Relaxed crystal structures

La3Ir (Pnma), relaxed in r2SCAN:
{"group": "Pnma", "cell": {"a": 7.387, "b": 10.245, "c": 6.725}, "sites": [["La", "4c", 0.0486, 0.25, 0.1466], ["La", "8d", 0.1593, 0.0685, 0.6754], ["Ir", "4c", 0.375, 0.25, 0.9345]]}

LaPo (Fm-3m), relaxed in r2SCAN:
{"group": "Fm-3m", "cell": {"a": 6.647}, "sites": [["La", "4a", 0, 0, 0], ["Po", "4b", 0.5, 0.5, 0.5]]}

LaTe (Fm-3m), relaxed in PBEsol:
{"group": "Fm-3m", "cell": {"a": 6.39}, "sites": [["La", "4a", 0, 0, 0], ["Te", "4b", 0.5, 0.5, 0.5]]}

La2AcPo3 (P-3m1), relaxed in r2SCAN:
{"group": "P-3m1", "cell": {"a": 4.755, "c": 11.612}, "sites": [["Ac", "1a", 0, 0, 0], ["La", "2d", "1/3", "2/3", 0.6604], ["Po", "1b", 0, 0, 0.5], ["Po", "2d", "1/3", "2/3", 0.1752]]}

La2YPo3 (P-3m1), relaxed in r2SCAN:
{"group": "P-3m1", "cell": {"a": 4.594, "c": 11.489}, "sites": [["Y", "1a", 0, 0, 0], ["La", "2d", "1/3", "2/3", 0.6707], ["Po", "1b", 0, 0, 0.5], ["Po", "2d", "1/3", "2/3", 0.1529]]}

La2AcPo3 (Immm), relaxed in r2SCAN:
{"group": "Immm", "cell": {"a": 4.749, "b": 14.25, "c": 6.725}, "sites": [["Ac", "2a", 0, 0, 0], ["La", "4g", 0, 0.337, 0], ["Po", "2c", 0.5, 0.5, 0], ["Po", "4h", 0, 0.3279, 0.5]]}

La8Ac3TlPo12 (P-3m1), relaxed in r2SCAN:
{"group": "P-3m1", "cell": {"a": 9.519, "c": 11.642}, "sites": [["Tl", "1a", 0, 0, 0], ["Ac", "3e", 0.5, 0, 0], ["La", "2d", "1/3", "2/3", 0.3454], ["La", "6i", 0.1694, 0.8306, 0.659], ["Po", "1b", 0, 0, 0.5], ["Po", "3f", 0.5, 0, 0.5], ["Po", "2d", "1/3", "2/3", 0.827], ["Po", "6i", 0.1663, 0.8337, 0.1752]]}

LaTe (P-6m2), relaxed in PBEsol:
{"group": "P-6m2", "cell": {"a": 4.256, "c": 4.191}, "sites": [["La", "1a", 0, 0, 0], ["Te", "1d", "1/3", "2/3", 0.5]]}

LaTe (P-6m2), relaxed in r2SCAN:
{"group": "P-6m2", "cell": {"a": 4.335, "c": 4.295}, "sites": [["La", "1a", 0, 0, 0], ["Te", "1d", "1/3", "2/3", 0.5]]}

La2YTe3 (P-62m), relaxed in r2SCAN:
{"group": "P-62m", "cell": {"a": 7.388, "c": 4.212}, "sites": [["Y", "1a", 0, 0, 0], ["La", "2c", "1/3", "2/3", 0], ["Te", "3g", 0.3196, 0, 0.5]]}

La2NdTe3 (P-62m), relaxed in r2SCAN:
{"group": "P-62m", "cell": {"a": 7.455, "c": 4.259}, "sites": [["Nd", "1a", 0, 0, 0], ["La", "2c", "1/3", "2/3", 0], ["Te", "3g", 0.3281, 0, 0.5]]}
